Relaxed structures: P213 RuSi(110) on F-43m CuCl(110)

2 cells of RuSi(110) on 3 of CuCl(110), with [1-10] along [1-1-2]; the film is strained by −1.8% and −1.8% in the plane and +1.6% along its normal. The learned potential PET-MAD placed the film on the substrate, for up to three pairs of terminations. DFT then relaxed up to 6 Å on each side of the interface, with the rest of the substrate held and the rest of the film rigid, and the same atoms of each slab alone.

The interface (36 Cl, 36 Cu, 56 Ru and 56 Si atoms), relaxed in r2SCAN+rVV10:
184
Lattice="3.7683 5.3291 0 -7.5365 5.3291 0 0 0 60.48" pbc="T T F"
Cl -3.757 3.621 7.6
Cl 0.012 3.621 7.6
Cl -3.757 8.95 7.6
Cu -1.87 2.866 8.666
Cu 1.899 2.866 8.666
Cu -1.87 8.195 8.666
Cu -3.753 4.483 9.637
Cu 0.015 4.483 9.637
Cu -3.753 9.812 9.637
Cl -5.646 6.169 9.74
Cl -1.877 6.169 9.74
Cl 1.891 6.169 9.74
Cu -1.888 2.542 11.207
Cu -5.656 7.871 11.207
Cu -1.888 7.871 11.207
Cl -3.769 3.783 11.773
Cl -0.001 3.783 11.773
Cl -3.769 9.112 11.773
Cu 0 0 13.461
Cl -1.884 1.332 13.461
Cu -3.768 5.329 13.461
Cu 0 5.329 13.461
Cl -5.652 6.661 13.461
Cl -1.884 6.661 13.461
Cu -1.884 2.665 15.345
Cu 1.884 2.665 15.345
Cl -3.768 3.997 15.345
Cl 0 3.997 15.345
Cu -1.884 7.994 15.345
Cl -3.768 9.326 15.345
Cu 0 0 17.229
Cl -1.884 1.332 17.229
Cu -3.768 5.329 17.229
Cu 0 5.329 17.229
Cl -5.652 6.661 17.229
Cl -1.884 6.661 17.229
Cu -1.884 2.665 19.113
Cu 1.884 2.665 19.113
Cl -3.768 3.997 19.113
Cl 0 3.997 19.113
Cu -1.884 7.994 19.113
Cl -3.768 9.326 19.113
Cu 0 0 20.997
Cl -1.884 1.332 20.997
Cu -3.768 5.329 20.997
Cu 0 5.329 20.997
Cl -5.652 6.661 20.997
Cl -1.884 6.661 20.997
Cu -1.884 2.665 22.882
Cu 1.884 2.665 22.882
Cl -3.768 3.997 22.882
Cl 0 3.997 22.882
Cu -1.884 7.994 22.882
Cl -3.768 9.326 22.882
Cl 1.783 6.526 24.602
Cl -5.535 6.529 24.651
Cl -1.913 6.752 24.761
Cu 0.032 0.173 24.855
Cu -0.739 4.934 24.961
Cu -3.563 5.179 24.971
Cu -2.198 3.097 25.969
Cl -3.792 9.053 26.326
Cl 0.102 3.632 26.501
Cl -4.097 4.045 26.911
Cl 1.607 6.835 27.802
Cu -2.302 8.343 27.979
Cl -1.808 6.056 28.172
Cu -4.741 9.178 28.321
Cu 0.357 4.773 28.483
Cl -5.79 6.938 28.608
Cu -0.236 0.784 29.342
Cu -4.115 4.003 29.307
Si 0.672 6.6 30.042
Si -3.149 9.201 29.999
Ru -1.705 7.224 30.366
Si -0.27 3.754 30.567
Ru 1.942 4.576 30.59
Si -3.931 6.322 30.737
Ru -2.351 4.611 31.346
Ru -6.118 7.227 31.259
Ru -1.45 1.914 31.52
Ru -5.22 4.513 31.524
Si 0.05 0.145 32.121
Si -3.716 2.813 32.154
Ru -3.74 8.394 32.229
Ru 0.003 5.785 32.282
Si 1.563 3.738 32.794
Si -2.188 6.471 32.773
Si -1.262 3.726 33.284
Si -5.035 6.383 33.26
Ru 0.151 1.851 33.892
Ru -3.64 4.514 33.926
Si 1.672 6.429 33.876
Si -2.101 9.085 33.88
Ru -0.439 7.187 34.715
Ru -4.208 9.85 34.689
Ru 0.503 4.511 34.78
Ru -3.269 7.18 34.774
Si 1.955 2.787 35.577
Ru -1.823 3.096 35.58
Si -1.814 5.452 35.577
Ru -5.591 5.761 35.58
Si -0.29 1.09 36.155
Si -4.058 3.755 36.155
Si 0.645 6.412 36.673
Si -3.123 9.077 36.673
Si -0.211 3.727 37.247
Ru 2.009 4.52 37.244
Si -3.98 6.391 37.247
Ru -1.76 7.184 37.244
Ru -1.38 1.849 38.146
Ru -5.149 4.513 38.146
Ru -2.316 4.52 38.059
Ru -6.084 7.184 38.059
Si 0.07 0.122 38.955
Si -3.698 2.787 38.955
Ru 0.061 5.761 38.958
Ru -3.707 8.425 38.958
Si 1.594 3.755 39.533
Si -2.174 6.419 39.533
Si -1.239 3.748 40.051
Si -5.007 6.412 40.051
Ru 0.124 1.855 40.622
Ru -3.644 4.52 40.622
Si 1.673 6.391 40.626
Si -2.095 9.056 40.626
Ru -0.432 7.184 41.437
Ru -4.2 9.849 41.437
Ru 0.504 4.513 41.524
Ru -3.265 7.178 41.524
Si 1.955 2.787 42.333
Ru -1.823 3.096 42.336
Si -1.814 5.452 42.333
Ru -5.591 5.761 42.336
Si -0.29 1.09 42.911
Si -4.058 3.755 42.911
Si 0.645 6.412 43.429
Si -3.123 9.077 43.429
Si -0.211 3.727 44.004
Ru 2.009 4.52 44
Si -3.98 6.391 44.004
Ru -1.76 7.184 44
Ru -2.316 4.52 44.815
Ru -6.084 7.184 44.815
Ru -1.38 1.849 44.902
Ru -5.149 4.513 44.902
Si 0.07 0.122 45.711
Si -3.698 2.787 45.711
Ru 0.061 5.761 45.714
Ru -3.707 8.425 45.714
Si 1.594 3.755 46.289
Si -2.174 6.419 46.289
Si -1.239 3.748 46.807
Si -5.007 6.412 46.807
Ru 0.124 1.855 47.378
Ru -3.644 4.52 47.378
Si 1.673 6.391 47.382
Si -2.095 9.056 47.382
Ru -0.446 7.191 48.163
Ru -4.214 9.856 48.163
Ru 0.489 4.512 48.267
Ru -3.279 7.176 48.267
Si 1.919 2.763 49.082
Ru -1.812 3.074 49.078
Si -1.849 5.427 49.082
Ru -5.58 5.739 49.078
Si -0.277 1.125 49.677
Si -4.045 3.79 49.677
Si 0.604 6.388 50.138
Si -3.165 9.052 50.138
Ru 2.019 4.555 50.656
Ru -1.749 7.22 50.656
Si -0.249 3.711 50.906
Si -4.017 6.376 50.906
Ru -2.399 4.576 51.489
Ru -6.167 7.24 51.489
Ru -1.491 1.821 51.639
Ru -5.259 4.485 51.639
Si -3.709 2.734 52.278
Si -7.477 5.399 52.278
Ru 0.044 5.676 52.386
Ru -3.725 8.34 52.386
Si 1.609 3.861 52.907
Si -2.16 6.526 52.907

The strained slab of P213 RuSi(110) alone (56 Ru and 56 Si atoms), relaxed in r2SCAN+rVV10:
112
Lattice="3.7683 5.3291 0 -7.5365 5.3291 0 0 0 36" pbc="T T F"
Si 0.54 6.394 6.551
Si -3.228 9.059 6.551
Si -0.176 3.759 7.114
Ru 2.05 4.553 7.112
Si -3.945 6.424 7.114
Ru -1.718 7.218 7.112
Ru -2.329 4.62 7.854
Ru -6.098 7.284 7.854
Ru -1.446 1.926 8
Ru -5.214 4.591 8
Si 0.072 0.155 8.551
Si -3.697 2.819 8.551
Ru 0.05 5.763 8.837
Ru -3.719 8.428 8.837
Si 1.601 3.804 9.328
Si -2.168 6.469 9.328
Si -1.238 3.736 9.776
Si -5.006 6.401 9.776
Ru 0.137 1.844 10.395
Ru -3.631 4.508 10.395
Si 1.682 6.44 10.405
Si -2.087 9.104 10.405
Ru -0.44 7.194 11.233
Ru -4.209 9.858 11.233
Ru 0.502 4.509 11.324
Ru -3.266 7.174 11.324
Si 1.956 2.784 12.097
Ru -1.821 3.094 12.1
Si -1.812 5.449 12.097
Ru -5.59 5.758 12.1
Si -0.288 1.087 12.675
Si -4.057 3.752 12.675
Si 0.647 6.41 13.193
Si -3.121 9.074 13.193
Si -0.21 3.724 13.768
Ru 2.01 4.517 13.764
Si -3.978 6.389 13.768
Ru -1.758 7.181 13.764
Ru -2.314 4.517 14.579
Ru -6.083 7.181 14.579
Ru -1.379 1.846 14.666
Ru -5.147 4.51 14.666
Si 0.072 0.12 15.475
Si -3.696 2.784 15.475
Ru 0.063 5.758 15.478
Ru -3.705 8.423 15.478
Si 1.596 3.752 16.053
Si -2.172 6.417 16.053
Si -1.237 3.745 16.571
Si -5.005 6.41 16.571
Ru 0.126 1.852 17.142
Ru -3.642 4.517 17.142
Si 1.675 6.389 17.145
Si -2.094 9.053 17.145
Ru 0.506 4.51 18.044
Ru -3.263 7.175 18.044
Ru -0.43 7.181 17.957
Ru -4.199 9.846 17.957
Si 1.956 2.784 18.853
Ru -1.821 3.094 18.856
Si -1.812 5.449 18.853
Ru -5.59 5.758 18.856
Si -0.288 1.087 19.431
Si -4.057 3.752 19.431
Si 0.647 6.41 19.949
Si -3.121 9.074 19.949
Si -0.21 3.724 20.524
Ru 2.01 4.517 20.52
Si -3.978 6.389 20.524
Ru -1.758 7.181 20.52
Ru -2.314 4.517 21.335
Ru -6.083 7.181 21.335
Ru -1.379 1.846 21.422
Ru -5.147 4.51 21.422
Si 0.072 0.12 22.231
Si -3.696 2.784 22.231
Ru 0.063 5.758 22.234
Ru -3.705 8.423 22.234
Si 1.596 3.752 22.809
Si -2.172 6.417 22.809
Si -1.237 3.745 23.327
Si -5.005 6.41 23.327
Ru 0.126 1.852 23.898
Ru -3.642 4.517 23.898
Si 1.675 6.389 23.902
Si -2.094 9.053 23.902
Ru -0.444 7.189 24.683
Ru -4.212 9.853 24.683
Ru 0.491 4.509 24.787
Ru -3.277 7.174 24.787
Si 1.921 2.76 25.602
Ru -1.81 3.071 25.598
Si -1.847 5.425 25.602
Ru -5.578 5.736 25.598
Si -0.275 1.123 26.197
Si -4.043 3.787 26.197
Si 0.605 6.385 26.658
Si -3.163 9.05 26.658
Ru 2.021 4.553 27.176
Ru -1.747 7.217 27.176
Si -0.247 3.708 27.426
Si -4.016 6.373 27.426
Ru -2.397 4.573 28.009
Ru -6.165 7.238 28.009
Ru -1.489 1.818 28.159
Ru -5.257 4.482 28.159
Si -3.707 2.732 28.798
Si -7.475 5.396 28.798
Ru 0.045 5.673 28.905
Ru -3.723 8.338 28.905
Si 1.611 3.859 29.426
Si -2.158 6.523 29.426
